Relaxed structures from a DFT study of O2 adsorbed on Rh(111) precovered with 11.9 O per nm²

They can include metastable forms and reference structures, such as a clean host or a free molecule. Learned potentials proposed many of the starting structures, and made any amorphous part.

A slab (O14Rh64), relaxed in rev-vdW-DF2 with the first 32 atoms held:
78
Lattice="10.7803 0 0 -5.3901 9.336 0 0 0 25" pbc="T T F"
Rh 0 1.556 6
Rh 2.695 1.556 6
Rh 5.39 1.556 6
Rh 8.085 1.556 6
Rh -1.347 3.89 6
Rh 1.347 3.89 6
Rh 4.043 3.89 6
Rh 6.738 3.89 6
Rh -2.695 6.224 6
Rh 0 6.224 6
Rh 2.695 6.224 6
Rh 5.39 6.224 6
Rh -4.043 8.558 6
Rh -1.348 8.558 6
Rh 1.348 8.558 6
Rh 4.043 8.558 6
Rh 1.347 0.778 8.2
Rh 4.043 0.778 8.2
Rh 6.738 0.778 8.2
Rh 9.433 0.778 8.2
Rh 0 3.112 8.2
Rh 2.695 3.112 8.2
Rh 5.39 3.112 8.2
Rh 8.085 3.112 8.2
Rh -1.347 5.446 8.2
Rh 1.347 5.446 8.2
Rh 4.043 5.446 8.2
Rh 6.738 5.446 8.2
Rh -2.695 7.78 8.2
Rh 0 7.78 8.2
Rh 2.695 7.78 8.2
Rh 5.39 7.78 8.2
Rh 5.399 0.003 10.37
Rh 8.082 0 10.369
Rh 1.353 2.326 10.373
Rh 4.053 2.337 10.371
Rh 6.738 2.319 10.38
Rh 9.428 2.333 10.371
Rh 0.003 4.665 10.376
Rh 2.698 4.665 10.376
Rh 5.394 4.658 10.386
Rh 8.085 4.656 10.383
Rh -1.351 6.999 10.385
Rh 1.351 6.999 10.386
Rh 4.052 6.998 10.384
Rh 6.739 6.981 10.351
Rh -5.381 9.332 10.371
Rh -2.696 9.333 10.372
Rh -4.045 8.582 12.544
Rh 0.044 1.522 12.599
Rh 2.641 1.52 12.6
Rh 6.729 3.917 12.588
Rh -2.793 6.301 12.607
Rh 5.481 6.297 12.612
Rh -1.408 8.57 12.579
Rh 4.092 8.566 12.579
Rh -1.378 3.899 12.721
Rh 1.339 3.889 12.675
Rh 4.057 3.895 12.725
Rh -0.043 6.247 12.692
Rh 2.724 6.244 12.69
Rh 5.344 1.551 12.823
Rh 8.115 1.554 12.807
Rh 1.341 8.567 12.77
O 0.016 3.044 13.843
O 2.663 3.042 13.843
O -1.469 5.529 13.835
O 1.342 5.457 13.847
O 4.15 5.527 13.833
O 3.866 0.692 13.881
O 9.597 0.694 13.873
O 5.438 3.201 13.889
O 8.026 3.2 13.885
O -0.126 7.804 13.856
O 2.811 7.801 13.855
O 6.736 0.768 13.951
O 6.73 6.665 14.303
O -4.053 8.037 14.454

A slab (O14Rh64, net moment 0.5 μB), relaxed in rev-vdW-DF2 with the first 32 atoms held:
78
Lattice="10.7803 0 0 -5.3901 9.336 0 0 0 25" pbc="T T F"
Rh 0 1.556 6
Rh 2.695 1.556 6
Rh 5.39 1.556 6
Rh 8.085 1.556 6
Rh -1.347 3.89 6
Rh 1.347 3.89 6
Rh 4.043 3.89 6
Rh 6.738 3.89 6
Rh -2.695 6.224 6
Rh 0 6.224 6
Rh 2.695 6.224 6
Rh 5.39 6.224 6
Rh -4.043 8.558 6
Rh -1.348 8.558 6
Rh 1.348 8.558 6
Rh 4.043 8.558 6
Rh 1.347 0.778 8.2
Rh 4.043 0.778 8.2
Rh 6.738 0.778 8.2
Rh 9.433 0.778 8.2
Rh 0 3.112 8.2
Rh 2.695 3.112 8.2
Rh 5.39 3.112 8.2
Rh 8.085 3.112 8.2
Rh -1.347 5.446 8.2
Rh 1.347 5.446 8.2
Rh 4.043 5.446 8.2
Rh 6.738 5.446 8.2
Rh -2.695 7.78 8.2
Rh 0 7.78 8.2
Rh 2.695 7.78 8.2
Rh 5.39 7.78 8.2
Rh 8.085 0.001 10.372
Rh 10.768 0.007 10.37
Rh 1.338 2.337 10.366
Rh 4.045 2.324 10.372
Rh 6.744 2.336 10.376
Rh 9.43 2.32 10.384
Rh -2.683 4.653 10.36
Rh -0.001 4.675 10.409
Rh 2.695 4.666 10.374
Rh 5.391 4.666 10.377
Rh -4.046 7.013 10.35
Rh -1.341 6.985 10.371
Rh 1.344 6.997 10.39
Rh 4.041 7 10.386
Rh -2.693 9.333 10.372
Rh -0.01 9.323 10.376
Rh -2.698 6.254 12.475
Rh 2.735 1.514 12.593
Rh 5.335 1.508 12.602
Rh -1.353 3.932 12.61
Rh -3.999 8.569 12.577
Rh -1.372 8.551 12.562
Rh 1.282 8.553 12.575
Rh 1.313 3.886 12.701
Rh 4.031 3.884 12.668
Rh 6.748 3.912 12.744
Rh 5.425 6.238 12.705
Rh -0.177 6.307 12.75
Rh 2.663 6.251 12.69
Rh 0.014 1.553 12.791
Rh 8.028 1.553 12.822
Rh 4.031 8.566 12.772
O 2.705 3.039 13.832
O 5.351 3.035 13.841
O 1.25 5.497 13.82
O 1.501 0.697 13.868
O 6.555 0.68 13.88
O 9.422 0.772 13.947
O -0.054 3.193 13.887
O 8.131 3.202 13.895
O 4.036 5.443 13.851
O 6.894 5.559 13.858
O 2.568 7.799 13.86
O 5.5 7.805 13.856
O -1.318 8.144 14.488
O -0.713 6.958 14.61

A slab (O14Rh64), relaxed in rev-vdW-DF2 with the first 32 atoms held:
78
Lattice="10.7803 0 0 -5.3901 9.336 0 0 0 25" pbc="T T F"
Rh 0 1.556 6
Rh 2.695 1.556 6
Rh 5.39 1.556 6
Rh 8.085 1.556 6
Rh -1.347 3.89 6
Rh 1.347 3.89 6
Rh 4.043 3.89 6
Rh 6.738 3.89 6
Rh -2.695 6.224 6
Rh 0 6.224 6
Rh 2.695 6.224 6
Rh 5.39 6.224 6
Rh -4.043 8.558 6
Rh -1.348 8.558 6
Rh 1.348 8.558 6
Rh 4.043 8.558 6
Rh 1.347 0.778 8.2
Rh 4.043 0.778 8.2
Rh 6.738 0.778 8.2
Rh 9.433 0.778 8.2
Rh 0 3.112 8.2
Rh 2.695 3.112 8.2
Rh 5.39 3.112 8.2
Rh 8.085 3.112 8.2
Rh -1.347 5.446 8.2
Rh 1.347 5.446 8.2
Rh 4.043 5.446 8.2
Rh 6.738 5.446 8.2
Rh -2.695 7.78 8.2
Rh 0 7.78 8.2
Rh 2.695 7.78 8.2
Rh 5.39 7.78 8.2
Rh 4.042 2.35 10.345
Rh 0.009 0.003 10.372
Rh 2.691 0.002 10.376
Rh 5.398 0.015 10.388
Rh 8.088 0.009 10.39
Rh 1.347 2.33 10.377
Rh 6.739 2.336 10.371
Rh 9.423 2.34 10.373
Rh 0.002 4.675 10.37
Rh 2.684 4.677 10.362
Rh 5.38 4.676 10.373
Rh 8.08 4.661 10.4
Rh -1.349 7.003 10.384
Rh 1.342 7.001 10.37
Rh 4.04 7.006 10.383
Rh 6.737 6.993 10.365
Rh 0.036 1.547 12.592
Rh 2.674 1.537 12.597
Rh 5.432 1.605 12.605
Rh -1.383 3.849 12.609
Rh 6.718 3.799 12.599
Rh 4.028 3.864 12.573
Rh -4.046 8.618 12.598
Rh 1.344 8.604 12.59
Rh 8.012 1.601 12.704
Rh 1.329 3.87 12.745
Rh -2.706 6.217 12.727
Rh 5.397 6.208 12.73
Rh -1.341 8.585 12.685
Rh 4.036 8.562 12.674
Rh -0.017 6.23 12.766
Rh 2.697 6.23 12.77
O 4.062 0.845 13.821
O 9.46 0.822 13.806
O 2.739 3.038 13.844
O 6.744 5.323 13.845
O -2.738 7.853 13.85
O -0.064 3.036 13.858
O -1.389 5.347 13.878
O 4.073 5.34 13.87
O 1.338 5.43 13.911
O 5.436 7.848 13.852
O 0.039 7.878 13.864
O 2.653 7.88 13.862
O 6.175 2.643 14.297
O 7.328 1.974 14.578

A slab (O14Rh64, net moment 2 μB), relaxed in rev-vdW-DF2 with the first 32 atoms held:
78
Lattice="10.7803 0 0 -5.3901 9.336 0 0 0 25" pbc="T T F"
Rh 0 1.556 6
Rh 2.695 1.556 6
Rh 5.39 1.556 6
Rh 8.085 1.556 6
Rh -1.347 3.89 6
Rh 1.347 3.89 6
Rh 4.043 3.89 6
Rh 6.738 3.89 6
Rh -2.695 6.224 6
Rh 0 6.224 6
Rh 2.695 6.224 6
Rh 5.39 6.224 6
Rh -4.043 8.558 6
Rh -1.348 8.558 6
Rh 1.348 8.558 6
Rh 4.043 8.558 6
Rh 1.347 0.778 8.2
Rh 4.043 0.778 8.2
Rh 6.738 0.778 8.2
Rh 9.433 0.778 8.2
Rh 0 3.112 8.2
Rh 2.695 3.112 8.2
Rh 5.39 3.112 8.2
Rh 8.085 3.112 8.2
Rh -1.347 5.446 8.2
Rh 1.347 5.446 8.2
Rh 4.043 5.446 8.2
Rh 6.738 5.446 8.2
Rh -2.695 7.78 8.2
Rh 0 7.78 8.2
Rh 2.695 7.78 8.2
Rh 5.39 7.78 8.2
Rh 6.744 2.33 10.349
Rh 2.702 4.664 10.349
Rh -1.341 6.998 10.349
Rh -5.383 9.332 10.349
Rh 5.379 0.007 10.373
Rh -1.337 2.332 10.387
Rh 1.336 2.341 10.373
Rh 4.049 2.326 10.387
Rh 0.007 4.66 10.387
Rh 5.4 4.666 10.387
Rh 8.074 4.675 10.373
Rh -4.036 6.994 10.387
Rh 1.358 7 10.387
Rh 4.031 7.009 10.373
Rh -2.685 9.334 10.387
Rh 2.702 9.328 10.387
Rh 2.719 1.542 12.608
Rh 5.347 1.539 12.638
Rh -0.006 1.601 12.639
Rh -1.322 3.877 12.607
Rh 1.306 3.873 12.638
Rh 6.731 3.936 12.638
Rh -2.737 6.206 12.639
Rh 5.414 6.21 12.608
Rh 2.689 6.269 12.638
Rh 1.371 8.543 12.607
Rh 4 8.541 12.639
Rh -1.353 8.604 12.639
Rh 8.062 1.57 12.719
Rh 4.019 3.904 12.719
Rh -0.024 6.238 12.72
Rh -4.067 8.572 12.72
O 6.691 0.729 13.851
O 1.365 0.842 13.854
O 9.45 0.768 13.856
O 2.649 3.065 13.854
O 5.407 3.102 13.856
O 8.104 3.177 13.851
O -1.394 5.398 13.854
O 1.365 5.436 13.855
O 4.061 5.51 13.854
O 5.343 7.733 13.854
O -2.677 7.77 13.855
O 0.018 7.844 13.854
O 6.969 2.204 16.571
O 8.029 1.609 16.66
